Relaxed structures from a DFT study of these cases:
- the Ag-N pair (Ag on Cu's site and interstitial N) in Cu (Fm-3m); 108-site supercell
- Ag on Cu's site in Cu (Fm-3m); 108-site supercell
- interstitial N in Cu (Fm-3m); 108-site supercell

They can include metastable forms, forms that only their symmetry keeps from distorting, and reference structures, such as a clean host or a free molecule. Many lattices were held, and may come from another functional. Learned potentials proposed many of the starting structures, and made any amorphous part.

A supercell with N in place of Cu (107 Cu and 1 N atoms), relaxed in r2SCAN:
108
Lattice="0 0 10.7158 10.7158 0 0 0 10.7158 0" pbc="T T T"
Cu 0.012 0 0
Cu 3.56 0 0
N 7.144 0 0
Cu 1.786 1.793 0
Cu 5.38 1.764 0
Cu 8.908 1.764 0
Cu 3.58 3.564 0
Cu 7.144 3.584 0
Cu 10.708 3.564 0
Cu 1.786 5.358 0
Cu 5.351 5.358 0
Cu 8.937 5.358 0
Cu 7.144 7.132 0
Cu 3.58 7.152 0
Cu 10.708 7.152 0
Cu 1.786 8.923 0
Cu 5.38 8.952 0
Cu 8.908 8.952 0
Cu 1.786 0 1.793
Cu 5.38 0 1.764
Cu 8.908 0 1.764
Cu 3.581 1.782 1.782
Cu 7.144 1.764 1.764
Cu 10.707 1.782 1.782
Cu 1.786 3.57 1.785
Cu 5.362 3.563 1.782
Cu 8.926 3.563 1.782
Cu 3.574 5.358 1.785
Cu 7.144 5.358 1.793
Cu 10.714 5.358 1.785
Cu 1.786 7.146 1.785
Cu 5.362 7.152 1.782
Cu 8.926 7.152 1.782
Cu 3.581 8.934 1.782
Cu 10.707 8.934 1.782
Cu 7.144 8.952 1.764
Cu 3.58 0 3.564
Cu 7.144 0 3.584
Cu 10.708 0 3.564
Cu 1.786 1.785 3.57
Cu 5.362 1.782 3.563
Cu 8.926 1.782 3.563
Cu 3.573 3.571 3.571
Cu 7.144 3.564 3.564
Cu 10.715 3.571 3.571
Cu 1.786 5.358 3.572
Cu 5.359 5.358 3.57
Cu 8.929 5.358 3.57
Cu 3.573 7.145 3.571
Cu 10.715 7.145 3.571
Cu 7.144 7.152 3.564
Cu 1.786 8.931 3.57
Cu 5.362 8.934 3.563
Cu 8.926 8.934 3.563
Cu 1.786 0 5.358
Cu 5.351 0 5.358
Cu 8.937 0 5.358
Cu 3.574 1.785 5.358
Cu 7.144 1.793 5.358
Cu 10.714 1.785 5.358
Cu 1.786 3.572 5.358
Cu 5.359 3.57 5.358
Cu 8.929 3.57 5.358
Cu 0 5.358 5.358
Cu 3.572 5.358 5.358
Cu 7.144 5.358 5.358
Cu 1.786 7.144 5.358
Cu 5.359 7.146 5.358
Cu 8.929 7.146 5.358
Cu 3.574 8.931 5.358
Cu 7.144 8.923 5.358
Cu 10.714 8.931 5.358
Cu 7.144 0 7.132
Cu 1.786 1.785 7.146
Cu 3.573 3.571 7.145
Cu 10.715 3.571 7.145
Cu 1.786 5.358 7.144
Cu 5.359 5.358 7.146
Cu 8.929 5.358 7.146
Cu 3.573 7.145 7.145
Cu 10.715 7.145 7.145
Cu 1.786 8.931 7.146
Cu 3.58 0 7.152
Cu 10.708 0 7.152
Cu 5.362 1.782 7.152
Cu 8.926 1.782 7.152
Cu 7.144 3.564 7.152
Cu 7.144 7.152 7.152
Cu 5.362 8.934 7.152
Cu 8.926 8.934 7.152
Cu 1.786 0 8.923
Cu 3.581 1.782 8.934
Cu 10.707 1.782 8.934
Cu 1.786 3.57 8.931
Cu 5.362 3.563 8.934
Cu 8.926 3.563 8.934
Cu 3.574 5.358 8.931
Cu 7.144 5.358 8.923
Cu 10.714 5.358 8.931
Cu 1.786 7.146 8.931
Cu 5.362 7.152 8.934
Cu 8.926 7.152 8.934
Cu 3.581 8.934 8.934
Cu 10.707 8.934 8.934
Cu 5.38 0 8.952
Cu 8.908 0 8.952
Cu 7.144 1.764 8.952
Cu 7.144 8.952 8.952

A supercell with N in place of Cu (107 Cu and 1 N atoms), relaxed in r2SCAN:
108
Lattice="0 0 10.7158 10.7158 0 0 0 10.7158 0" pbc="T T T"
Cu 3.527 0 0
N 5.495 0 0
Cu 10.702 0 0
Cu 1.781 1.79 0
Cu 8.916 1.776 0
Cu 5.39 1.886 0
Cu 3.562 3.589 0
Cu 7.167 3.591 0
Cu 10.715 3.57 0
Cu 1.776 5.358 0
Cu 5.362 5.358 0
Cu 8.942 5.358 0
Cu 3.562 7.126 0
Cu 7.167 7.125 0
Cu 10.715 7.146 0
Cu 5.39 8.83 0
Cu 1.781 8.926 0
Cu 8.916 8.94 0
Cu 1.781 0 1.79
Cu 8.916 0 1.776
Cu 3.56 1.807 1.807
Cu 7.166 1.805 1.805
Cu 10.705 1.786 1.786
Cu 1.776 3.573 1.787
Cu 5.361 3.592 1.801
Cu 8.935 3.572 1.786
Cu 3.558 5.358 1.796
Cu 7.159 5.358 1.798
Cu 10.713 5.358 1.787
Cu 1.776 7.143 1.787
Cu 5.361 7.123 1.801
Cu 8.935 7.144 1.786
Cu 3.56 8.909 1.807
Cu 7.166 8.911 1.805
Cu 10.705 8.93 1.786
Cu 5.39 0 1.886
Cu 3.562 0 3.589
Cu 7.167 0 3.591
Cu 10.715 0 3.57
Cu 1.776 1.787 3.573
Cu 5.361 1.801 3.592
Cu 8.935 1.786 3.572
Cu 3.565 3.579 3.579
Cu 7.15 3.583 3.583
Cu 10.713 3.573 3.573
Cu 1.775 5.358 3.575
Cu 5.357 5.358 3.58
Cu 8.939 5.358 3.575
Cu 3.565 7.137 3.579
Cu 7.15 7.133 3.583
Cu 10.713 7.143 3.573
Cu 1.776 8.929 3.573
Cu 5.361 8.915 3.592
Cu 8.935 8.93 3.572
Cu 1.776 0 5.358
Cu 5.362 0 5.358
Cu 8.942 0 5.358
Cu 3.558 1.796 5.358
Cu 7.159 1.798 5.358
Cu 10.713 1.787 5.358
Cu 1.775 3.575 5.358
Cu 5.357 3.58 5.358
Cu 8.939 3.575 5.358
Cu 0 5.358 5.358
Cu 3.56 5.358 5.358
Cu 7.15 5.358 5.358
Cu 1.775 7.14 5.358
Cu 5.357 7.136 5.358
Cu 8.939 7.141 5.358
Cu 3.558 8.92 5.358
Cu 7.159 8.917 5.358
Cu 10.713 8.929 5.358
Cu 3.562 0 7.126
Cu 7.167 0 7.125
Cu 10.715 0 7.146
Cu 1.776 1.787 7.143
Cu 5.361 1.801 7.123
Cu 8.935 1.786 7.144
Cu 3.565 3.579 7.137
Cu 7.15 3.583 7.133
Cu 10.713 3.573 7.143
Cu 1.775 5.358 7.14
Cu 5.357 5.358 7.136
Cu 8.939 5.358 7.141
Cu 3.565 7.137 7.137
Cu 7.15 7.133 7.133
Cu 10.713 7.143 7.143
Cu 1.776 8.929 7.143
Cu 5.361 8.915 7.123
Cu 8.935 8.93 7.144
Cu 5.39 0 8.83
Cu 1.781 0 8.926
Cu 8.916 0 8.94
Cu 3.56 1.807 8.909
Cu 7.166 1.805 8.911
Cu 10.705 1.786 8.93
Cu 1.776 3.573 8.929
Cu 5.361 3.592 8.915
Cu 8.935 3.572 8.93
Cu 3.558 5.358 8.92
Cu 7.159 5.358 8.917
Cu 10.713 5.358 8.929
Cu 1.776 7.143 8.929
Cu 5.361 7.123 8.915
Cu 8.935 7.144 8.93
Cu 3.56 8.909 8.909
Cu 7.166 8.911 8.911
Cu 10.705 8.93 8.93

A supercell with interstitial N (108 Cu and 1 N atoms), relaxed in r2SCAN:
109
Lattice="0 0 10.7158 10.7158 0 0 0 10.7158 0" pbc="T T T"
Cu 0 1.657 1.786
Cu 3.597 1.765 1.786
Cu 7.119 1.765 1.786
N 0 3.572 1.786
Cu 1.915 3.572 1.786
Cu 5.358 3.572 1.786
Cu 8.801 3.572 1.786
Cu 3.597 5.379 1.786
Cu 7.119 5.379 1.786
Cu 0 5.487 1.786
Cu 1.807 7.169 1.786
Cu 5.358 7.155 1.786
Cu 8.909 7.169 1.786
Cu 0 8.93 1.786
Cu 3.583 8.93 1.786
Cu 7.133 8.93 1.786
Cu 1.807 10.691 1.786
Cu 5.358 10.705 1.786
Cu 8.909 10.691 1.786
Cu 1.812 1.76 3.598
Cu 5.358 1.772 3.586
Cu 8.904 1.76 3.598
Cu 3.597 3.572 3.593
Cu 7.119 3.572 3.593
Cu 1.812 5.384 3.598
Cu 5.358 5.372 3.586
Cu 8.904 5.384 3.598
Cu 0 7.169 3.593
Cu 3.582 7.154 3.579
Cu 7.134 7.154 3.579
Cu 1.8 8.93 3.586
Cu 5.358 8.93 3.578
Cu 8.916 8.93 3.586
Cu 0 10.691 3.593
Cu 3.582 10.706 3.579
Cu 7.134 10.706 3.579
Cu 0 3.572 3.701
Cu 0 1.765 5.383
Cu 3.582 1.779 5.368
Cu 7.134 1.779 5.368
Cu 1.807 3.572 5.383
Cu 5.358 3.572 5.369
Cu 8.909 3.572 5.383
Cu 0 5.379 5.383
Cu 3.582 5.365 5.368
Cu 7.134 5.365 5.368
Cu 1.793 7.154 5.368
Cu 5.358 7.152 5.366
Cu 8.922 7.154 5.368
Cu 0 8.93 5.369
Cu 3.58 8.93 5.366
Cu 7.136 8.93 5.366
Cu 1.793 10.706 5.368
Cu 5.358 10.708 5.366
Cu 8.922 10.706 5.368
Cu 1.8 1.772 7.144
Cu 5.358 1.78 7.144
Cu 8.916 1.772 7.144
Cu 0 3.572 7.144
Cu 3.583 3.572 7.144
Cu 7.133 3.572 7.144
Cu 1.8 5.372 7.144
Cu 5.358 5.364 7.144
Cu 8.916 5.372 7.144
Cu 0 7.155 7.144
Cu 3.58 7.152 7.144
Cu 7.136 7.152 7.144
Cu 1.792 8.93 7.144
Cu 5.358 8.93 7.144
Cu 8.923 8.93 7.144
Cu 0 10.705 7.144
Cu 3.58 10.708 7.144
Cu 7.136 10.708 7.144
Cu 0 1.765 8.905
Cu 3.582 1.779 8.92
Cu 7.134 1.779 8.92
Cu 1.807 3.572 8.905
Cu 5.358 3.572 8.919
Cu 8.909 3.572 8.905
Cu 0 5.379 8.905
Cu 3.582 5.365 8.92
Cu 7.134 5.365 8.92
Cu 1.793 7.154 8.92
Cu 5.358 7.152 8.922
Cu 8.922 7.154 8.92
Cu 0 8.93 8.919
Cu 3.58 8.93 8.922
Cu 7.136 8.93 8.922
Cu 1.793 10.706 8.92
Cu 5.358 10.708 8.922
Cu 8.922 10.706 8.92
Cu 0 3.572 10.587
Cu 1.812 1.76 10.69
Cu 5.358 1.772 10.702
Cu 8.904 1.76 10.69
Cu 3.597 3.572 10.695
Cu 7.119 3.572 10.695
Cu 1.812 5.384 10.69
Cu 5.358 5.372 10.702
Cu 8.904 5.384 10.69
Cu 0 7.169 10.695
Cu 3.582 7.154 10.708
Cu 7.134 7.154 10.708
Cu 1.8 8.93 10.702
Cu 5.358 8.93 10.709
Cu 8.916 8.93 10.702
Cu 0 10.691 10.695
Cu 3.582 10.706 10.708
Cu 7.134 10.706 10.708

A supercell with interstitial N (108 Cu and 1 N atoms), relaxed in r2SCAN:
109
Lattice="0 0 10.7158 10.7158 0 0 0 10.7158 0" pbc="T T T"
N 9.823 2.679 0.893
Cu 3.577 1.777 1.795
Cu 7.103 1.773 1.799
Cu 1.827 3.584 1.799
Cu 5.353 3.581 1.795
Cu 0.013 5.399 1.799
Cu 3.581 5.372 1.792
Cu 7.089 5.412 1.798
Cu 8.921 7.149 1.795
Cu 1.8 7.153 1.792
Cu 5.344 7.158 1.792
Cu 0.009 8.925 1.795
Cu 3.586 8.916 1.792
Cu 7.13 8.92 1.792
Cu 1.84 10.661 1.798
Cu 5.349 10.702 1.792
Cu 8.917 10.675 1.799
Cu 0.152 1.634 1.938
Cu 8.778 3.724 1.938
Cu 1.84 1.774 3.626
Cu 5.349 1.78 3.586
Cu 8.917 1.773 3.613
Cu 0.013 3.584 3.613
Cu 3.581 3.578 3.586
Cu 7.089 3.584 3.626
Cu 1.791 5.363 3.577
Cu 5.343 5.374 3.588
Cu 8.917 5.412 3.626
Cu 3.574 7.146 3.583
Cu 0.006 7.153 3.586
Cu 7.128 7.159 3.588
Cu 1.802 8.915 3.588
Cu 5.356 8.928 3.583
Cu 8.924 8.92 3.586
Cu 0.012 10.661 3.626
Cu 3.587 10.7 3.588
Cu 7.139 10.711 3.577
Cu 0.009 1.777 5.363
Cu 3.586 1.78 5.372
Cu 7.13 1.78 5.367
Cu 1.8 3.578 5.367
Cu 5.344 3.578 5.372
Cu 8.921 3.581 5.363
Cu 0.006 5.372 5.367
Cu 3.574 5.369 5.36
Cu 7.128 5.374 5.373
Cu 1.797 7.146 5.36
Cu 5.352 7.15 5.364
Cu 8.924 7.158 5.372
Cu 0.006 8.916 5.372
Cu 3.578 8.924 5.364
Cu 7.133 8.928 5.36
Cu 1.802 10.7 5.373
Cu 5.356 10.705 5.36
Cu 8.924 10.702 5.367
Cu 1.8 1.78 7.135
Cu 5.344 1.78 7.13
Cu 8.921 1.777 7.139
Cu 0.009 3.581 7.139
Cu 3.586 3.578 7.13
Cu 7.13 3.578 7.135
Cu 1.802 5.374 7.129
Cu 5.356 5.369 7.142
Cu 8.924 5.372 7.135
Cu 3.578 7.15 7.138
Cu 7.133 7.146 7.142
Cu 0.006 7.158 7.13
Cu 1.797 8.928 7.142
Cu 5.352 8.924 7.138
Cu 8.924 8.916 7.13
Cu 0.006 10.702 7.135
Cu 3.574 10.705 7.142
Cu 7.128 10.7 7.129
Cu 0.013 1.773 8.889
Cu 3.581 1.78 8.916
Cu 7.089 1.774 8.875
Cu 1.84 3.584 8.875
Cu 5.349 3.578 8.916
Cu 8.917 3.584 8.889
Cu 0.012 5.412 8.875
Cu 3.587 5.374 8.914
Cu 7.139 5.363 8.925
Cu 5.356 7.146 8.919
Cu 1.802 7.159 8.914
Cu 8.924 7.153 8.916
Cu 0.006 8.92 8.916
Cu 3.574 8.928 8.919
Cu 7.128 8.915 8.914
Cu 1.791 10.711 8.925
Cu 5.343 10.7 8.914
Cu 8.917 10.661 8.875
Cu 8.778 1.634 10.564
Cu 0.152 3.724 10.564
Cu 1.827 1.773 10.703
Cu 5.353 1.777 10.707
Cu 3.577 3.581 10.707
Cu 7.103 3.584 10.703
Cu 1.84 5.412 10.703
Cu 5.349 5.372 10.71
Cu 8.917 5.399 10.703
Cu 0.009 7.149 10.707
Cu 3.586 7.158 10.71
Cu 7.13 7.153 10.71
Cu 1.8 8.92 10.71
Cu 5.344 8.916 10.71
Cu 8.921 8.925 10.707
Cu 0.013 10.675 10.703
Cu 3.581 10.702 10.71
Cu 7.089 10.661 10.703

A supercell with Ag in place of Cu and interstitial N (1 Ag, 107 Cu and 1 N atoms), relaxed in r2SCAN:
109
Lattice="0 0 10.7158 10.7158 0 0 0 10.7158 0" pbc="T T T"
Cu 1.786 5.358 0.002
Cu 1.786 0 1.786
Cu 5.234 0 1.794
Cu 9.054 0 1.794
Cu 0.023 1.804 1.79
Cu 3.549 1.804 1.79
Cu 7.144 1.91 1.794
Cu 1.786 3.581 1.788
Cu 5.34 3.595 1.79
Cu 8.948 3.595 1.79
Cu 0.009 5.358 1.788
Cu 3.563 5.358 1.788
Cu 7.144 5.358 1.786
Cu 1.786 7.135 1.788
Cu 5.34 7.121 1.79
Cu 8.948 7.121 1.79
Cu 7.144 8.806 1.794
Cu 0.023 8.912 1.79
Cu 3.549 8.912 1.79
N 7.144 0 2.011
Cu 0.024 0 3.597
Cu 3.548 0 3.597
Cu 1.786 1.801 3.579
Cu 5.334 1.81 3.614
Cu 8.954 1.81 3.614
Cu 0.009 3.581 3.573
Cu 3.563 3.581 3.573
Cu 7.144 3.596 3.597
Cu 1.786 5.358 3.569
Cu 5.343 5.358 3.579
Cu 8.945 5.358 3.579
Cu 0.009 7.135 3.573
Cu 3.563 7.135 3.573
Cu 7.144 7.12 3.597
Cu 1.786 8.915 3.579
Cu 5.334 8.906 3.614
Cu 8.954 8.906 3.614
Cu 7.144 0 3.856
Cu 1.786 0 5.353
Cu 5.307 0 5.424
Cu 8.981 0 5.424
Cu 0.019 1.801 5.362
Cu 3.553 1.801 5.362
Cu 7.144 1.837 5.424
Cu 1.786 3.585 5.354
Cu 5.343 3.591 5.362
Cu 8.945 3.591 5.362
Cu 0.013 5.358 5.354
Cu 3.559 5.358 5.354
Cu 7.144 5.358 5.353
Cu 1.786 7.131 5.354
Cu 5.343 7.125 5.362
Cu 8.945 7.125 5.362
Cu 0.019 8.915 5.362
Cu 3.553 8.915 5.362
Cu 7.144 8.879 5.424
Cu 0.05 0 7.132
Cu 3.522 0 7.132
Cu 7.144 0 7.149
Cu 1.786 1.804 7.136
Cu 5.324 1.82 7.136
Cu 8.964 1.82 7.136
Cu 0.018 3.59 7.136
Cu 3.554 3.59 7.136
Cu 7.144 3.622 7.132
Cu 1.786 5.358 7.136
Cu 5.34 5.358 7.136
Cu 8.947 5.358 7.136
Cu 0.018 7.126 7.136
Cu 3.554 7.126 7.136
Cu 7.144 7.094 7.132
Cu 1.786 8.912 7.136
Cu 5.324 8.895 7.136
Cu 8.964 8.895 7.136
Cu 5.266 0 8.838
Cu 9.021 0 8.838
Cu 7.144 1.877 8.838
Cu 7.144 8.838 8.838
Cu 1.786 0 8.929
Cu 0.029 1.806 8.914
Cu 3.543 1.806 8.914
Cu 1.786 3.588 8.922
Cu 5.337 3.601 8.914
Cu 8.95 3.601 8.914
Cu 0.016 5.358 8.922
Cu 3.556 5.358 8.922
Cu 7.144 5.358 8.929
Cu 1.786 7.128 8.922
Cu 5.337 7.115 8.914
Cu 8.95 7.115 8.914
Cu 0.029 8.909 8.914
Cu 3.543 8.909 8.914
Ag 7.144 0 10.528
Cu 0.019 0 10.697
Cu 3.553 0 10.697
Cu 1.786 1.8 10.707
Cu 5.295 1.849 10.681
Cu 8.993 1.849 10.681
Cu 0.021 3.593 10.712
Cu 3.551 3.593 10.712
Cu 7.144 3.591 10.697
Cu 5.344 5.358 10.707
Cu 8.944 5.358 10.707
Cu 0.021 7.123 10.712
Cu 3.551 7.123 10.712
Cu 7.144 7.125 10.697
Cu 1.786 8.916 10.707
Cu 5.295 8.867 10.681
Cu 8.993 8.867 10.681

A supercell with Ag in place of Cu and interstitial N (1 Ag, 107 Cu and 1 N atoms), relaxed in r2SCAN:
109
Lattice="0 0 10.7158 10.7158 0 0 0 10.7158 0" pbc="T T T"
Cu 1.807 0.02 1.786
Cu 5.29 0.018 1.833
Cu 8.989 0.15 1.845
Cu 0.038 1.827 1.793
Cu 3.56 1.803 1.792
Cu 7.126 1.854 1.833
Cu 1.797 3.579 1.789
Cu 5.341 3.584 1.792
Cu 8.937 3.585 1.793
Cu 0.022 5.337 1.791
Cu 3.565 5.347 1.789
Cu 7.124 5.337 1.786
Cu 8.934 7.023 1.79
Cu 1.807 7.122 1.791
Cu 5.317 7.106 1.793
Cu 0.121 8.926 1.79
Cu 3.559 8.922 1.793
Cu 6.994 8.871 1.845
N 8.907 8.953 1.763
Cu 0.04 0.027 3.612
Cu 3.556 0.015 3.599
Cu 7.116 0.027 3.597
Cu 1.797 1.801 3.584
Cu 5.341 1.803 3.589
Cu 8.937 1.827 3.61
Cu 0.019 3.578 3.591
Cu 3.568 3.575 3.581
Cu 7.129 3.588 3.599
Cu 1.796 5.348 3.583
Cu 5.343 5.347 3.584
Cu 8.935 5.337 3.594
Cu 0.027 7.117 3.599
Cu 3.565 7.125 3.591
Cu 7.117 7.104 3.612
Cu 1.807 8.925 3.594
Cu 5.317 8.923 3.61
Cu 8.934 8.926 3.693
Cu 1.796 0.008 5.368
Cu 5.347 0.009 5.368
Cu 8.93 0.02 5.379
Cu 0.012 1.801 5.369
Cu 3.569 1.798 5.366
Cu 7.135 1.797 5.368
Cu 1.795 3.574 5.367
Cu 5.346 3.575 5.366
Cu 8.933 3.579 5.369
Cu 0.011 5.348 5.368
Cu 3.569 5.349 5.367
Cu 7.136 5.348 5.368
Cu 1.796 7.133 5.368
Cu 5.343 7.132 5.369
Cu 8.935 7.122 5.379
Cu 0.022 8.925 5.379
Cu 3.565 8.926 5.369
Cu 7.124 8.929 5.379
Cu 0.027 0.015 7.128
Cu 3.56 0.007 7.132
Cu 7.131 0.013 7.145
Cu 1.794 1.798 7.141
Cu 5.345 1.799 7.136
Cu 8.936 1.803 7.132
Cu 0.009 3.575 7.14
Cu 3.569 3.575 7.141
Cu 7.137 3.583 7.132
Cu 1.795 5.349 7.141
Cu 5.346 5.35 7.141
Cu 8.933 5.347 7.137
Cu 0.019 7.125 7.137
Cu 3.568 7.135 7.14
Cu 7.129 7.117 7.128
Cu 1.797 8.926 7.137
Cu 5.341 8.924 7.132
Cu 8.937 8.922 7.131
Cu 1.796 0.009 8.919
Cu 5.31 0.003 8.882
Cu 8.977 0.018 8.862
Cu 0.017 1.803 8.912
Cu 3.564 1.799 8.917
Cu 7.141 1.834 8.882
Cu 1.794 3.575 8.918
Cu 5.345 3.58 8.917
Cu 8.936 3.584 8.912
Cu 0.012 5.347 8.914
Cu 3.569 5.35 8.918
Cu 7.135 5.348 8.919
Cu 1.797 7.132 8.914
Cu 5.341 7.127 8.912
Cu 8.937 7.106 8.889
Cu 0.038 8.923 8.889
Cu 3.56 8.924 8.912
Cu 7.126 8.883 8.862
Cu 8.989 8.871 10.566
Cu 0.025 0.027 10.688
Cu 3.574 0.013 10.703
Ag 7.14 0.004 10.712
Cu 1.796 1.797 10.707
Cu 5.31 1.834 10.713
Cu 8.977 1.854 10.698
Cu 0.027 3.588 10.701
Cu 3.56 3.583 10.709
Cu 7.131 3.57 10.703
Cu 1.796 5.348 10.708
Cu 5.347 5.348 10.707
Cu 8.93 5.337 10.696
Cu 0.04 7.104 10.689
Cu 3.556 7.117 10.701
Cu 7.116 7.119 10.688
Cu 1.807 8.929 10.696
Cu 5.29 8.883 10.698

A supercell with Ag in place of Cu and interstitial N (1 Ag, 107 Cu and 1 N atoms), relaxed in r2SCAN:
109
Lattice="0 0 10.7158 10.7158 0 0 0 10.7158 0" pbc="T T T"
Ag 7.162 0 0.019
Cu 10.686 0 0.026
Cu 1.76 1.812 0.026
Cu 8.973 1.847 0.015
Cu 5.338 1.858 0.028
Cu 0.004 3.596 0.008
Cu 3.559 3.607 0.02
Cu 7.153 3.58 0.006
Cu 1.773 5.358 0.014
Cu 5.37 5.358 0.014
Cu 8.93 5.358 0.006
Cu 0.004 7.119 0.008
Cu 3.559 7.108 0.02
Cu 7.153 7.136 0.006
Cu 1.76 8.904 0.026
Cu 5.338 8.858 0.028
Cu 8.973 8.869 0.015
Cu 3.579 0 0.133
Cu 1.765 0 1.813
Cu 8.974 0 1.846
Cu 0.001 1.801 1.804
Cu 3.561 1.812 1.819
Cu 7.151 1.838 1.84
Cu 1.78 3.585 1.8
Cu 5.357 3.594 1.805
Cu 8.936 3.592 1.801
Cu 3.567 5.358 1.801
Cu 7.151 5.358 1.794
Cu 10.713 5.358 1.798
Cu 1.78 7.13 1.8
Cu 5.357 7.122 1.805
Cu 8.936 7.124 1.801
Cu 0.001 8.915 1.804
Cu 3.561 8.904 1.819
Cu 7.151 8.878 1.84
Cu 5.332 0 1.863
Cu 0.006 0 3.586
Cu 3.556 0 3.591
Cu 7.154 0 3.572
Cu 1.772 1.804 3.577
Cu 5.364 1.809 3.587
Cu 8.938 1.801 3.583
Cu 3.567 3.586 3.577
Cu 7.152 3.595 3.585
Cu 10.713 3.584 3.576
Cu 1.78 5.358 3.575
Cu 5.359 5.358 3.577
Cu 8.935 5.358 3.576
Cu 3.567 7.13 3.577
Cu 7.152 7.121 3.585
Cu 10.713 7.132 3.576
Cu 1.772 8.912 3.577
Cu 5.364 8.907 3.587
Cu 8.938 8.915 3.583
Cu 1.766 0 5.338
Cu 5.378 0 5.336
Cu 8.934 0 5.343
Cu 3.567 1.811 5.336
Cu 7.156 1.796 5.345
Cu 10.711 1.799 5.348
Cu 1.779 3.585 5.35
Cu 5.361 3.589 5.348
Cu 8.935 3.585 5.35
Cu 3.568 5.358 5.349
Cu 1.779 7.131 5.35
Cu 5.361 7.127 5.348
Cu 8.935 7.131 5.35
Cu 3.567 8.905 5.336
Cu 7.156 8.919 5.345
Cu 10.711 8.917 5.348
Cu 7.152 5.358 5.351
Cu 10.712 5.358 5.35
Cu 3.564 0 7.014
Cu 7.18 0 7.114
Cu 10.701 0 7.107
Cu 1.761 1.815 7.117
Cu 5.378 1.823 7.102
Cu 8.939 1.808 7.117
Cu 3.568 3.6 7.121
Cu 7.155 3.594 7.124
Cu 10.71 3.587 7.133
Cu 1.773 5.358 7.128
Cu 5.368 5.358 7.127
Cu 8.934 5.358 7.134
Cu 3.568 7.116 7.121
Cu 7.155 7.122 7.124
Cu 10.71 7.129 7.133
Cu 1.761 8.901 7.117
Cu 5.378 8.893 7.102
Cu 8.939 8.908 7.117
Cu 5.455 0 8.842
Cu 1.643 0 8.93
N 3.552 0 8.939
Cu 8.978 0 8.884
Cu 7.167 1.844 8.885
Cu 10.699 1.818 8.923
Cu 3.565 1.916 8.923
Cu 1.766 3.6 8.927
Cu 5.372 3.605 8.923
Cu 8.935 3.594 8.923
Cu 3.569 5.358 8.926
Cu 7.153 5.358 8.929
Cu 10.71 5.358 8.926
Cu 1.766 7.115 8.927
Cu 5.372 7.11 8.923
Cu 8.935 7.122 8.923
Cu 3.565 8.799 8.923
Cu 7.167 8.872 8.885
Cu 10.699 8.898 8.923
